Relaxed structures from a DFT study of an adlayer of NiCp on Al/Ni-terminated NiAl(110)

They can include metastable forms and reference structures, such as a clean host or a free molecule. Learned potentials proposed many of the starting structures, and made any amorphous part.

A slab (Al32C5H5Ni33), relaxed in rev-vdW-DF2 with the first 32 atoms held:
75
Lattice="9.9787 0 0 -3.3262 9.408 0 0 0 25" pbc="T T F"
Ni 0 0 6
Al 2.495 0 6
Ni 4.989 0 6
Al 7.484 0 6
Al -0.832 2.352 6
Ni 1.663 2.352 6
Al 4.158 2.352 6
Ni 6.652 2.352 6
Ni -1.663 4.704 6
Al 0.832 4.704 6
Ni 3.326 4.704 6
Al 5.821 4.704 6
Al -2.495 7.056 6
Ni 0 7.056 6
Al 2.495 7.056 6
Ni 4.989 7.056 6
Al 0.832 1.176 8.037
Ni 3.326 1.176 8.037
Al 5.821 1.176 8.037
Ni 8.316 1.176 8.037
Ni 0 3.528 8.037
Al 2.495 3.528 8.037
Ni 4.989 3.528 8.037
Al 7.484 3.528 8.037
Al -0.832 5.88 8.037
Ni 1.663 5.88 8.037
Al 4.158 5.88 8.037
Ni 6.653 5.88 8.037
Ni -1.663 8.232 8.037
Al 0.832 8.232 8.037
Ni 3.326 8.232 8.037
Al 5.821 8.232 8.037
Al -0.816 2.374 10.022
Ni 1.687 2.356 10.021
Ni -1.668 4.728 10.02
Al 0.831 4.704 10.034
Ni 3.331 4.681 10.021
Al 2.479 7.033 10.02
Ni -0.024 7.052 10.021
Al 2.494 0 10.059
Ni 4.998 0.003 10.052
Al 7.484 0 10.144
Al 4.175 2.34 10.051
Ni 6.653 2.342 10.053
Al 5.821 4.704 10.059
Ni 4.989 7.066 10.052
Al 7.467 7.068 10.051
Ni 6.643 9.405 10.053
Ni 3.364 1.178 11.979
Ni 8.45 1.367 12.008
Ni 5 3.492 11.98
Ni 0.029 3.57 11.965
Ni 1.633 5.839 11.965
Ni 6.641 5.917 11.979
Ni 3.189 8.04 12.006
Ni -1.701 8.231 11.98
Al 0.882 1.195 12.149
Al 7.485 3.582 12.148
Al 4.157 5.827 12.149
Al 0.781 8.214 12.148
Al 5.884 1.132 12.239
Al 2.509 3.518 12.171
Al -0.846 5.891 12.171
Al 5.758 8.277 12.239
Ni 4.155 9.402 13.719
C 6.699 0.951 15.433
C 8.125 1.057 15.422
H 5.995 1.78 15.448
H 8.697 1.981 15.402
C 5.342 9.142 15.445
H 4.331 7.133 15.483
C 4.249 8.217 15.462
H 2.03 8.553 15.467
H 6.399 8.885 15.465
C 3.035 8.967 15.454

A slab (Al32C5H5Ni33), relaxed in rev-vdW-DF2 with the first 32 atoms held:
75
Lattice="9.9787 0 0 -3.3262 9.408 0 0 0 25" pbc="T T F"
Ni 0 0 6
Al 2.495 0 6
Ni 4.989 0 6
Al 7.484 0 6
Al -0.832 2.352 6
Ni 1.663 2.352 6
Al 4.158 2.352 6
Ni 6.652 2.352 6
Ni -1.663 4.704 6
Al 0.832 4.704 6
Ni 3.326 4.704 6
Al 5.821 4.704 6
Al -2.495 7.056 6
Ni 0 7.056 6
Al 2.495 7.056 6
Ni 4.989 7.056 6
Al 0.832 1.176 8.037
Ni 3.326 1.176 8.037
Al 5.821 1.176 8.037
Ni 8.316 1.176 8.037
Ni 0 3.528 8.037
Al 2.495 3.528 8.037
Ni 4.989 3.528 8.037
Al 7.484 3.528 8.037
Al -0.832 5.88 8.037
Ni 1.663 5.88 8.037
Al 4.158 5.88 8.037
Ni 6.653 5.88 8.037
Ni -1.663 8.232 8.037
Al 0.832 8.232 8.037
Ni 3.326 8.232 8.037
Al 5.821 8.232 8.037
Al 4.173 2.374 10.021
Ni 6.676 2.356 10.02
Ni 3.322 4.728 10.021
Al 5.821 4.704 10.034
Ni 8.32 4.681 10.021
Al 7.468 7.034 10.021
Ni 4.966 7.052 10.021
Ni 0.009 0.003 10.052
Al 2.494 0 10.144
Al 7.484 0 10.059
Al -0.815 2.34 10.051
Ni 1.663 2.343 10.052
Al 0.832 4.705 10.059
Ni -0.001 7.066 10.052
Al 2.478 7.068 10.051
Ni 1.653 9.405 10.053
Ni 8.353 1.178 11.979
Ni 3.461 1.366 12.007
Ni 0.011 3.493 11.979
Ni 5.018 3.57 11.965
Ni 6.623 5.839 11.965
Ni 1.652 5.918 11.98
Ni -1.798 8.04 12.007
Ni 3.288 8.231 11.98
Al 5.871 1.195 12.148
Al 2.496 3.582 12.149
Al -0.832 5.827 12.148
Al 5.771 8.214 12.149
Al 0.893 1.133 12.238
Al 7.498 3.518 12.171
Al 4.143 5.891 12.171
Al 0.767 8.278 12.242
Ni 2.485 0.003 13.72
C 3.382 0.858 15.427
C 1.973 1.102 15.447
H 4.159 1.618 15.411
C 0.261 8.85 15.435
H 1.492 2.078 15.464
H -1.212 7.148 15.46
C -1.025 8.219 15.452
H 1.223 8.343 15.454
H -3.097 9.088 15.483
C -2.02 9.243 15.462

A slab (Al32C5H5Ni33), relaxed in rev-vdW-DF2 with the first 32 atoms held:
75
Lattice="9.9787 0 0 -3.3262 9.408 0 0 0 25" pbc="T T F"
Ni 0 0 6
Al 2.495 0 6
Ni 4.989 0 6
Al 7.484 0 6
Al -0.832 2.352 6
Ni 1.663 2.352 6
Al 4.158 2.352 6
Ni 6.652 2.352 6
Ni -1.663 4.704 6
Al 0.832 4.704 6
Ni 3.326 4.704 6
Al 5.821 4.704 6
Al -2.495 7.056 6
Ni 0 7.056 6
Al 2.495 7.056 6
Ni 4.989 7.056 6
Al 0.832 1.176 8.037
Ni 3.326 1.176 8.037
Al 5.821 1.176 8.037
Ni 8.316 1.176 8.037
Ni 0 3.528 8.037
Al 2.495 3.528 8.037
Ni 4.989 3.528 8.037
Al 7.484 3.528 8.037
Al -0.832 5.88 8.037
Ni 1.663 5.88 8.037
Al 4.158 5.88 8.037
Ni 6.653 5.88 8.037
Ni -1.663 8.232 8.037
Al 0.832 8.232 8.037
Ni 3.326 8.232 8.037
Al 5.821 8.232 8.037
Ni 1.662 2.352 10.03
Ni 6.652 2.353 10.032
Ni -1.649 4.725 10.032
Al 0.856 4.711 10.038
Al 2.496 7.031 10.038
Al -2.498 7.082 10.039
Ni -0.001 7.056 10.015
Ni 4.989 7.057 10.03
Al -0.857 9.402 10.039
Ni 1.647 9.387 10.032
Al 7.47 0.003 10.08
Ni 9.938 0.029 10.064
Al 4.164 2.341 10.079
Al 9.139 2.364 10.081
Ni 3.366 4.676 10.064
Al 5.834 4.702 10.079
Ni 3.252 1.118 11.963
Ni 8.261 1.215 12.05
Ni 5.04 3.493 12.046
Ni 0.072 3.589 11.963
Ni 1.684 5.865 11.985
Ni 6.682 5.969 11.964
Ni 3.293 8.144 11.963
Ni -1.688 8.25 11.986
Al 5.735 1.056 12.129
Al 7.568 3.649 12.132
Al 0.794 1.198 12.162
Al 2.529 3.509 12.162
Al -0.807 5.918 12.164
Al 4.187 5.854 12.162
Al 0.803 8.196 12.164
Al 5.788 8.26 12.163
Ni 6.64 2.357 13.778
H 6.045 0.118 15.491
H 8.575 1.081 15.463
C 6.328 1.167 15.494
C 7.667 1.677 15.477
H 4.351 2.231 15.498
C 5.436 2.281 15.502
C 7.601 3.108 15.502
C 6.224 3.481 15.505
H 8.451 3.786 15.51
H 5.838 4.497 15.506

A slab (Al32C5H5Ni33), relaxed in rev-vdW-DF2 with the first 32 atoms held:
75
Lattice="9.9787 0 0 -3.3262 9.408 0 0 0 25" pbc="T T F"
Ni 0 0 6
Al 2.495 0 6
Ni 4.989 0 6
Al 7.484 0 6
Al -0.832 2.352 6
Ni 1.663 2.352 6
Al 4.158 2.352 6
Ni 6.652 2.352 6
Ni -1.663 4.704 6
Al 0.832 4.704 6
Ni 3.326 4.704 6
Al 5.821 4.704 6
Al -2.495 7.056 6
Ni 0 7.056 6
Al 2.495 7.056 6
Ni 4.989 7.056 6
Al 0.832 1.176 8.037
Ni 3.326 1.176 8.037
Al 5.821 1.176 8.037
Ni 8.316 1.176 8.037
Ni 0 3.528 8.037
Al 2.495 3.528 8.037
Ni 4.989 3.528 8.037
Al 7.484 3.528 8.037
Al -0.832 5.88 8.037
Ni 1.663 5.88 8.037
Al 4.158 5.88 8.037
Ni 6.653 5.88 8.037
Ni -1.663 8.232 8.037
Al 0.832 8.232 8.037
Ni 3.326 8.232 8.037
Al 5.821 8.232 8.037
Ni 5.005 0.021 10.032
Al 7.51 0.006 10.039
Al 9.15 2.326 10.039
Ni 1.664 2.351 10.03
Al 4.156 2.377 10.038
Ni 6.653 2.351 10.015
Al 5.797 4.697 10.038
Ni 8.302 4.682 10.032
Ni 0.001 7.055 10.032
Ni 4.99 7.056 10.03
Al 0.819 4.706 10.079
Ni 3.287 4.732 10.064
Al -2.487 7.044 10.081
Al 2.489 7.067 10.079
Ni -3.285 9.379 10.064
Al -0.818 9.404 10.081
Ni 8.341 1.158 11.986
Ni 3.36 1.264 11.963
Ni -0.029 3.438 11.963
Ni 4.968 3.543 11.985
Ni 6.581 5.819 11.963
Ni 1.613 5.915 12.046
Ni 3.401 8.29 11.964
Al -0.915 5.759 12.132
Ni -1.608 8.193 12.05
Al 0.918 8.351 12.129
Al 0.865 1.148 12.163
Al 5.849 1.212 12.164
Al 7.46 3.489 12.164
Al 2.466 3.553 12.162
Al 4.124 5.899 12.162
Al 5.858 8.21 12.162
Ni 0.014 7.05 13.777
H 0.901 4.938 15.499
H -1.738 5.548 15.511
C 0.476 5.938 15.501
C -0.915 6.258 15.502
C 1.217 7.168 15.5
H 2.3 7.259 15.494
C -1.035 7.685 15.48
H -1.967 8.246 15.47
C 0.283 8.246 15.496
H 0.525 9.306 15.494

A slab (Al32C10H10Ni34), relaxed in rev-vdW-DF2 with the first 32 atoms held:
86
Lattice="9.9787 0 0 -3.3262 9.408 0 0 0 25" pbc="T T F"
Ni 0 0 6
Al 2.495 0 6
Ni 4.989 0 6
Al 7.484 0 6
Al -0.832 2.352 6
Ni 1.663 2.352 6
Al 4.158 2.352 6
Ni 6.652 2.352 6
Ni -1.663 4.704 6
Al 0.832 4.704 6
Ni 3.326 4.704 6
Al 5.821 4.704 6
Al -2.495 7.056 6
Ni 0 7.056 6
Al 2.495 7.056 6
Ni 4.989 7.056 6
Al 0.832 1.176 8.037
Ni 3.326 1.176 8.037
Al 5.821 1.176 8.037
Ni 8.316 1.176 8.037
Ni 0 3.528 8.037
Al 2.495 3.528 8.037
Ni 4.989 3.528 8.037
Al 7.484 3.528 8.037
Al -0.832 5.88 8.037
Ni 1.663 5.88 8.037
Al 4.158 5.88 8.037
Ni 6.653 5.88 8.037
Ni -1.663 8.232 8.037
Al 0.832 8.232 8.037
Ni 3.326 8.232 8.037
Al 5.821 8.232 8.037
Ni 0.021 0.011 10.043
Al 2.494 0 10.047
Al 7.484 0.001 9.998
Ni 1.658 2.328 10.045
Ni 6.66 2.38 10.046
Al 0.832 4.705 9.998
Ni 3.349 4.721 10.046
Ni 8.293 4.688 10.049
Ni 4.981 7.03 10.049
Ni 0.003 7.08 10.043
Ni 1.641 9.395 10.045
Al 4.16 2.355 10.058
Al 9.146 2.35 10.086
Al 5.821 4.705 10.05
Al 2.493 7.055 10.086
Al 7.481 7.053 10.059
Ni 3.306 1.148 11.977
Ni 8.25 1.084 11.967
Ni 0.062 3.618 11.958
Ni 5.015 3.566 11.985
Ni 1.598 5.788 11.967
Ni 6.626 5.844 11.988
Ni -1.644 8.26 11.977
Ni 3.389 8.321 11.958
Al 5.791 1.201 12.123
Al 2.527 3.509 12.123
Al -0.863 5.902 12.128
Al 5.851 8.21 12.128
Al 0.794 1.199 12.26
Al 7.53 3.493 12.294
Al 4.108 5.912 12.295
Al 0.865 8.205 12.259
Ni -0.803 2.34 13.788
Ni 2.471 7.081 13.788
H 1.073 3.909 15.26
H 0.686 8.765 15.349
H 3.318 9.379 15.257
H 1.375 1.225 15.358
C 0.433 1.765 15.413
C 0.274 3.186 15.384
C 1.511 8.057 15.407
C 2.903 8.384 15.382
C -1.116 3.482 15.527
C 3.647 7.173 15.53
H 8.905 0.118 15.623
C 9.114 1.182 15.563
C 8.158 2.241 15.637
H -1.566 4.472 15.557
H 0.462 6.087 15.62
C 2.713 6.094 15.64
C 1.396 6.641 15.561
H 4.73 7.081 15.563
H 7.083 2.135 15.77
H 2.973 5.047 15.777

A slab (Al32C10H10Ni34), relaxed in rev-vdW-DF2 with the first 32 atoms held:
86
Lattice="9.9787 0 0 -3.3262 9.408 0 0 0 25" pbc="T T F"
Ni 0 0 6
Al 2.495 0 6
Ni 4.989 0 6
Al 7.484 0 6
Al -0.832 2.352 6
Ni 1.663 2.352 6
Al 4.158 2.352 6
Ni 6.652 2.352 6
Ni -1.663 4.704 6
Al 0.832 4.704 6
Ni 3.326 4.704 6
Al 5.821 4.704 6
Al -2.495 7.056 6
Ni 0 7.056 6
Al 2.495 7.056 6
Ni 4.989 7.056 6
Al 0.832 1.176 8.037
Ni 3.326 1.176 8.037
Al 5.821 1.176 8.037
Ni 8.316 1.176 8.037
Ni 0 3.528 8.037
Al 2.495 3.528 8.037
Ni 4.989 3.528 8.037
Al 7.484 3.528 8.037
Al -0.832 5.88 8.037
Ni 1.663 5.88 8.037
Al 4.158 5.88 8.037
Ni 6.653 5.88 8.037
Ni -1.663 8.232 8.037
Al 0.832 8.232 8.037
Ni 3.326 8.232 8.037
Al 5.821 8.232 8.037
Ni 0.023 0.017 10.047
Al 7.485 0.001 9.998
Ni 1.655 2.325 10.048
Ni 6.656 2.376 10.044
Al 0.832 4.705 9.998
Ni 3.347 4.715 10.044
Al 5.821 4.704 10.047
Ni 8.295 4.693 10.044
Ni 4.985 7.032 10.044
Ni 0.008 7.084 10.047
Ni 1.641 9.392 10.048
Al 2.495 0.001 10.05
Al 4.155 2.349 10.059
Al -0.833 2.352 10.086
Al -2.492 7.06 10.058
Al 2.495 7.055 10.087
Ni 3.3 1.139 11.988
Ni 8.252 1.086 11.966
Ni 0.065 3.62 11.96
Ni 5.009 3.555 11.977
Ni 1.599 5.789 11.966
Ni 6.633 5.853 11.976
Ni -1.636 8.27 11.987
Ni 3.392 8.325 11.96
Al 5.79 1.197 12.127
Al 2.525 3.505 12.127
Al -0.861 5.904 12.125
Al 5.854 8.213 12.125
Al 0.783 1.21 12.295
Al 7.518 3.504 12.257
Al 4.123 5.904 12.257
Al 0.88 8.197 12.295
Ni 9.122 2.381 13.787
Ni 2.53 7.042 13.786
C 8.044 3.213 15.415
C -0.577 3.661 15.44
H 7.161 3.846 15.363
H -0.253 4.696 15.374
H 4.565 5.683 15.364
C 3.673 6.304 15.416
C 3.643 7.734 15.44
H 4.51 8.384 15.374
H 7.172 1.151 15.517
C 8.052 1.786 15.511
H 2.02 4.794 15.518
C 2.326 5.836 15.511
C 9.411 1.354 15.605
C 0.268 2.515 15.561
H 1.354 2.514 15.618
C 1.465 6.973 15.604
C 2.281 8.148 15.559
H 1.918 9.172 15.616
H 9.758 0.329 15.706
H 0.382 6.958 15.704

A slab (Al32C10H10Ni34), relaxed in rev-vdW-DF2 with the first 32 atoms held:
86
Lattice="9.9787 0 0 -3.3262 9.408 0 0 0 25" pbc="T T F"
Ni 0 0 6
Al 2.495 0 6
Ni 4.989 0 6
Al 7.484 0 6
Al -0.832 2.352 6
Ni 1.663 2.352 6
Al 4.158 2.352 6
Ni 6.652 2.352 6
Ni -1.663 4.704 6
Al 0.832 4.704 6
Ni 3.326 4.704 6
Al 5.821 4.704 6
Al -2.495 7.056 6
Ni 0 7.056 6
Al 2.495 7.056 6
Ni 4.989 7.056 6
Al 0.832 1.176 8.037
Ni 3.326 1.176 8.037
Al 5.821 1.176 8.037
Ni 8.316 1.176 8.037
Ni 0 3.528 8.037
Al 2.495 3.528 8.037
Ni 4.989 3.528 8.037
Al 7.484 3.528 8.037
Al -0.832 5.88 8.037
Ni 1.663 5.88 8.037
Al 4.158 5.88 8.037
Ni 6.653 5.88 8.037
Ni -1.663 8.232 8.037
Al 0.832 8.232 8.037
Ni 3.326 8.232 8.037
Al 5.821 8.232 8.037
Ni 0.024 0.018 10.047
Al 7.486 0.002 9.998
Ni 1.655 2.326 10.049
Ni 6.656 2.376 10.043
Al 0.833 4.707 9.998
Ni 3.348 4.715 10.043
Al 5.821 4.705 10.047
Ni 8.295 4.692 10.044
Ni 4.985 7.033 10.044
Ni 0.008 7.085 10.047
Ni 1.641 9.392 10.049
Al 2.496 0.001 10.05
Al 4.155 2.349 10.059
Al 9.146 2.352 10.086
Al -2.492 7.06 10.058
Al 2.495 7.055 10.086
Ni 3.3 1.14 11.988
Ni 8.253 1.087 11.969
Ni 0.065 3.619 11.956
Ni 5.009 3.556 11.977
Ni 1.599 5.79 11.969
Ni 6.633 5.854 11.976
Ni -1.636 8.271 11.986
Ni 3.391 8.324 11.957
Al 5.79 1.198 12.128
Al 2.525 3.507 12.128
Al -0.861 5.906 12.123
Al 5.855 8.214 12.123
Al 0.782 1.21 12.297
Al 7.517 3.503 12.258
Al 4.123 5.904 12.258
Al 0.88 8.197 12.296
Ni 9.126 2.387 13.789
Ni 2.534 7.049 13.788
H -0.149 4.731 15.274
H 4.508 8.493 15.276
C 8.105 3.303 15.409
C -0.503 3.711 15.39
H 7.241 3.961 15.352
H 4.644 5.795 15.355
C 3.735 6.392 15.41
C 3.664 7.82 15.39
C 0.31 2.545 15.534
C 2.294 8.199 15.533
H 7.176 1.272 15.608
C 9.42 1.412 15.637
C 8.074 1.881 15.556
H 1.397 2.515 15.568
H 2.13 4.839 15.608
C 2.405 5.889 15.556
C 1.514 7.003 15.636
H 1.904 9.214 15.566
H 9.74 0.381 15.77
H 0.435 6.961 15.767

A slab (Al32C10H10Ni34), relaxed in rev-vdW-DF2 with the first 32 atoms held:
86
Lattice="9.9787 0 0 -3.3262 9.408 0 0 0 25" pbc="T T F"
Ni 0 0 6
Al 2.495 0 6
Ni 4.989 0 6
Al 7.484 0 6
Al -0.832 2.352 6
Ni 1.663 2.352 6
Al 4.158 2.352 6
Ni 6.652 2.352 6
Ni -1.663 4.704 6
Al 0.832 4.704 6
Ni 3.326 4.704 6
Al 5.821 4.704 6
Al -2.495 7.056 6
Ni 0 7.056 6
Al 2.495 7.056 6
Ni 4.989 7.056 6
Al 0.832 1.176 8.037
Ni 3.326 1.176 8.037
Al 5.821 1.176 8.037
Ni 8.316 1.176 8.037
Ni 0 3.528 8.037
Al 2.495 3.528 8.037
Ni 4.989 3.528 8.037
Al 7.484 3.528 8.037
Al -0.832 5.88 8.037
Ni 1.663 5.88 8.037
Al 4.158 5.88 8.037
Ni 6.653 5.88 8.037
Ni -1.663 8.232 8.037
Al 0.832 8.232 8.037
Ni 3.326 8.232 8.037
Al 5.821 8.232 8.037
Ni 4.994 0.024 10.044
Ni 6.632 2.341 10.043
Al -0.832 2.351 9.998
Ni 1.684 2.364 10.044
Al 4.158 2.352 10.047
Ni -1.655 4.731 10.049
Ni 3.323 4.681 10.043
Ni -0.023 7.039 10.047
Al 2.494 7.055 9.998
Ni 5.012 7.073 10.049
Ni 6.645 9.38 10.046
Al 7.485 0.002 10.086
Al 0.833 4.705 10.086
Al 5.824 4.708 10.059
Al -2.495 7.055 10.05
Al -0.834 9.405 10.058
Ni 3.346 1.204 11.977
Ni 8.381 1.268 11.967
Ni -0.064 3.438 11.958
Ni 4.97 3.501 11.977
Ni 6.679 5.917 11.988
Ni 1.728 5.972 11.967
Ni 3.263 8.142 11.958
Ni -1.69 8.194 11.986
Al 0.861 1.151 12.124
Al 7.454 3.55 12.128
Al 4.189 5.859 12.128
Al 0.798 8.252 12.124
Al 5.857 1.153 12.259
Al 2.461 3.554 12.258
Al -0.782 5.847 12.295
Al 5.774 8.268 12.295
Ni 7.451 0.013 13.788
Ni 0.855 4.677 13.788
H 0.149 2.35 15.294
H 2.167 7.98 15.295
C 6.261 0.676 15.415
H 5.351 1.271 15.363
H 2.741 3.116 15.362
C 0.506 3.37 15.401
C 1.877 3.776 15.415
C 3.009 8.656 15.401
C 7.591 1.183 15.549
C -0.305 4.539 15.537
C 1.912 5.199 15.549
C 4.382 8.281 15.537
C 8.485 0.072 15.628
H 7.862 2.234 15.597
H -1.392 4.572 15.572
C 0.566 5.671 15.628
H 2.812 5.805 15.596
H 4.775 7.268 15.572
H 9.565 0.117 15.751
H 0.248 6.704 15.751

A slab (Al32C15H15Ni35), relaxed in rev-vdW-DF2 with the first 32 atoms held:
97
Lattice="9.9787 0 0 -3.3262 9.408 0 0 0 25" pbc="T T F"
Ni 0 0 6
Al 2.495 0 6
Ni 4.989 0 6
Al 7.484 0 6
Al -0.832 2.352 6
Ni 1.663 2.352 6
Al 4.158 2.352 6
Ni 6.652 2.352 6
Ni -1.663 4.704 6
Al 0.832 4.704 6
Ni 3.326 4.704 6
Al 5.821 4.704 6
Al -2.495 7.056 6
Ni 0 7.056 6
Al 2.495 7.056 6
Ni 4.989 7.056 6
Al 0.832 1.176 8.037
Ni 3.326 1.176 8.037
Al 5.821 1.176 8.037
Ni 8.316 1.176 8.037
Ni 0 3.528 8.037
Al 2.495 3.528 8.037
Ni 4.989 3.528 8.037
Al 7.484 3.528 8.037
Al -0.832 5.88 8.037
Ni 1.663 5.88 8.037
Al 4.158 5.88 8.037
Ni 6.653 5.88 8.037
Ni -1.663 8.232 8.037
Al 0.832 8.232 8.037
Ni 3.326 8.232 8.037
Al 5.821 8.232 8.037
Al -0.811 2.343 10.012
Ni 6.661 2.352 10.006
Ni 3.298 4.686 10.038
Al 5.819 4.714 10.013
Ni -3.304 9.379 10.045
Ni 1.671 9.406 10.017
Ni 1.699 2.344 10.074
Al 4.156 2.344 10.06
Ni -1.643 4.719 10.054
Al 0.821 4.69 10.078
Al -2.482 7.037 10.069
Ni -0.002 7.034 10.092
Al 2.495 7.065 10.057
Ni 4.989 7.087 10.075
Al -0.804 9.4 10.075
Al 4.168 9.403 10.051
Ni 8.389 1.181 11.934
Ni 4.998 3.577 11.928
Ni 3.4 1.161 12.044
Ni -0.057 3.446 11.986
Ni 6.645 5.794 11.981
Ni 1.658 5.891 11.975
Ni -1.627 8.193 11.998
Ni 3.332 8.262 12.019
Al 0.882 1.143 12.129
Al 5.911 1.263 12.063
Al 7.497 3.521 12.123
Al 4.138 5.882 12.094
Al 2.497 3.52 12.231
Al 0.813 8.168 12.234
Al 5.846 8.22 12.189
Al -0.854 5.845 12.582
Ni 0.963 4.551 13.848
Ni 5.188 0.073 13.857
Ni 7.238 7.137 13.888
H 4.533 7.91 14.584
H 5.236 2.762 14.814
C 5.498 7.632 15.002
H 9.851 0.208 15.22
C 5.223 1.732 15.166
H 5.345 5.399 15.206
H 3.027 1.231 15.267
C 5.924 6.31 15.341
C 6.552 8.536 15.349
C 4.06 0.922 15.393
C 6.373 0.94 15.445
H 7.408 1.261 15.35
H 3.303 3.657 15.361
C 2.284 4.025 15.435
H 1.058 2.138 15.457
C 1.101 3.223 15.502
C 1.892 5.394 15.536
H 2.555 6.254 15.498
C -0.018 4.092 15.65
H -1.057 3.777 15.722
C 0.472 5.438 15.676
H -0.133 6.331 15.765
C 1.177 9.048 15.836
C 7.23 6.4 15.903
C -2.358 7.774 15.902
C 2.598 9.057 15.862
H 0.554 8.213 16.13
H 3.232 8.246 16.203
H 7.797 5.571 16.313
H -1.439 8.188 16.304

A slab (Al32C15H15Ni35), relaxed in rev-vdW-DF2 with the first 32 atoms held:
97
Lattice="9.9787 0 0 -3.3262 9.408 0 0 0 25" pbc="T T F"
Ni 0 0 6
Al 2.495 0 6
Ni 4.989 0 6
Al 7.484 0 6
Al -0.832 2.352 6
Ni 1.663 2.352 6
Al 4.158 2.352 6
Ni 6.652 2.352 6
Ni -1.663 4.704 6
Al 0.832 4.704 6
Ni 3.326 4.704 6
Al 5.821 4.704 6
Al -2.495 7.056 6
Ni 0 7.056 6
Al 2.495 7.056 6
Ni 4.989 7.056 6
Al 0.832 1.176 8.037
Ni 3.326 1.176 8.037
Al 5.821 1.176 8.037
Ni 8.316 1.176 8.037
Ni 0 3.528 8.037
Al 2.495 3.528 8.037
Ni 4.989 3.528 8.037
Al 7.484 3.528 8.037
Al -0.832 5.88 8.037
Ni 1.663 5.88 8.037
Al 4.158 5.88 8.037
Ni 6.653 5.88 8.037
Ni -1.663 8.232 8.037
Al 0.832 8.232 8.037
Ni 3.326 8.232 8.037
Al 5.821 8.232 8.037
Al -0.822 2.341 10.011
Ni 1.695 2.359 10.041
Al 5.802 4.709 10.018
Ni 8.31 4.702 10.008
Ni -0.007 7.051 10.022
Ni 4.983 7.09 10.043
Ni 5.006 0.029 10.075
Al 7.485 0.017 10.063
Ni 6.638 2.336 10.05
Al 4.173 2.361 10.065
Al 0.829 4.704 10.057
Ni 3.285 4.706 10.084
Al 2.48 7.066 10.072
Al 7.481 7.056 10.059
Ni -3.314 9.37 10.08
Al -0.821 9.398 10.072
Ni 0.004 3.462 11.936
Ni 6.585 5.867 11.941
Ni 3.366 1.196 11.994
Ni 8.335 1.253 11.962
Ni 5.042 3.571 11.98
Ni 1.598 5.879 12.027
Ni -1.653 8.172 12.033
Ni 3.325 8.285 11.995
Al 0.871 1.154 12.098
Al 7.474 3.524 12.12
Al -0.922 5.755 12.096
Al 4.118 5.918 12.102
Al 2.5 3.523 12.227
Al 5.809 8.24 12.236
Al 0.88 8.307 12.157
Al 5.837 1.216 12.638
Ni -0.057 6.98 13.797
Ni 7.707 0.003 13.895
Ni 4.045 2.55 13.915
H 0.297 0.877 14.821
H 2.023 4.441 14.757
H 4.64 5.176 14.925
C 2.843 3.825 15.111
H 6.347 7.662 15.13
C 9.328 0.475 15.17
C 4.218 4.215 15.212
C 5.678 8.497 15.315
H 1.273 8.907 15.347
C 8.186 1.243 15.54
H 8.125 2.329 15.53
H 2.161 6.375 15.495
C 1.121 6.681 15.511
C -0.776 7.992 15.492
C 0.652 8.026 15.459
H -1.433 8.855 15.464
C 2.73 2.491 15.61
H 0.005 4.726 15.649
C -0.014 5.812 15.591
H -2.203 6.246 15.627
C -1.183 6.62 15.579
H 1.808 1.926 15.71
C 4.946 3.12 15.763
C 4.333 8.413 15.784
C 7.157 0.331 15.929
C 4.021 2.062 16.019
H 6.01 3.115 15.985
H 3.804 7.499 16.034
H 6.184 0.603 16.319
H 4.232 1.118 16.51

A slab (Al32C15H15Ni35), relaxed in rev-vdW-DF2 with the first 32 atoms held:
97
Lattice="9.9787 0 0 -3.3262 9.408 0 0 0 25" pbc="T T F"
Ni 0 0 6
Al 2.495 0 6
Ni 4.989 0 6
Al 7.484 0 6
Al -0.832 2.352 6
Ni 1.663 2.352 6
Al 4.158 2.352 6
Ni 6.652 2.352 6
Ni -1.663 4.704 6
Al 0.832 4.704 6
Ni 3.326 4.704 6
Al 5.821 4.704 6
Al -2.495 7.056 6
Ni 0 7.056 6
Al 2.495 7.056 6
Ni 4.989 7.056 6
Al 0.832 1.176 8.037
Ni 3.326 1.176 8.037
Al 5.821 1.176 8.037
Ni 8.316 1.176 8.037
Ni 0 3.528 8.037
Al 2.495 3.528 8.037
Ni 4.989 3.528 8.037
Al 7.484 3.528 8.037
Al -0.832 5.88 8.037
Ni 1.663 5.88 8.037
Al 4.158 5.88 8.037
Ni 6.653 5.88 8.037
Ni -1.663 8.232 8.037
Al 0.832 8.232 8.037
Ni 3.326 8.232 8.037
Al 5.821 8.232 8.037
Ni 5.022 0.007 10.043
Ni 1.662 2.347 10.008
Al 9.132 2.358 10.011
Ni -1.669 4.737 10.041
Ni 3.322 4.697 10.022
Al -0.821 9.392 10.018
Al 7.499 0.007 10.063
Al 4.158 2.35 10.059
Ni 6.612 2.352 10.08
Al 0.831 4.702 10.057
Al 5.806 4.711 10.073
Ni 0.015 7.018 10.084
Al 2.508 7.046 10.071
Al -2.492 7.073 10.065
Ni 5.009 7.082 10.075
Ni 6.641 9.39 10.05
Ni 3.335 1.109 11.94
Ni -0.065 3.51 11.936
Ni 8.38 1.221 11.962
Ni 4.927 3.52 12.034
Ni 1.681 5.821 12.026
Ni 6.655 5.925 11.994
Ni -1.641 8.298 11.98
Ni 3.375 8.25 11.995
Al 0.829 1.167 12.119
Al 2.406 3.403 12.096
Al 7.449 3.559 12.097
Al 0.88 8.208 12.103
Al 5.831 1.169 12.237
Al -0.84 5.884 12.226
Al 4.21 5.952 12.159
Al 5.852 8.261 12.639
Ni 3.263 4.632 13.798
Ni 7.413 0.212 13.895
Ni -2.273 7.014 13.914
H 7.355 2.924 14.819
H 0.179 5.722 14.752
H 0.015 8.434 14.925
H 5.103 1.455 15.149
C -0.673 6.293 15.107
C 7.308 1.897 15.17
C -0.755 7.72 15.211
C 6.119 1.115 15.325
H 4.63 6.52 15.366
C 8.426 1.091 15.531
H 9.466 1.407 15.512
H 5.492 3.954 15.455
C 4.458 4.281 15.488
C 2.585 5.626 15.524
C 4.01 5.638 15.47
H 1.947 6.502 15.519
H 3.293 2.349 15.603
C 3.303 3.435 15.568
H 1.12 3.917 15.646
C 2.149 4.264 15.59
C -1.896 5.749 15.605
H 7.85 4.693 15.704
C -2.028 8.049 15.762
C 3.182 9.232 15.792
C 4.601 9.218 15.925
C 7.254 6.827 16.016
H 2.509 8.419 16.048
H -2.382 9.052 15.985
H 5.196 8.4 16.309
H 6.294 6.716 16.507
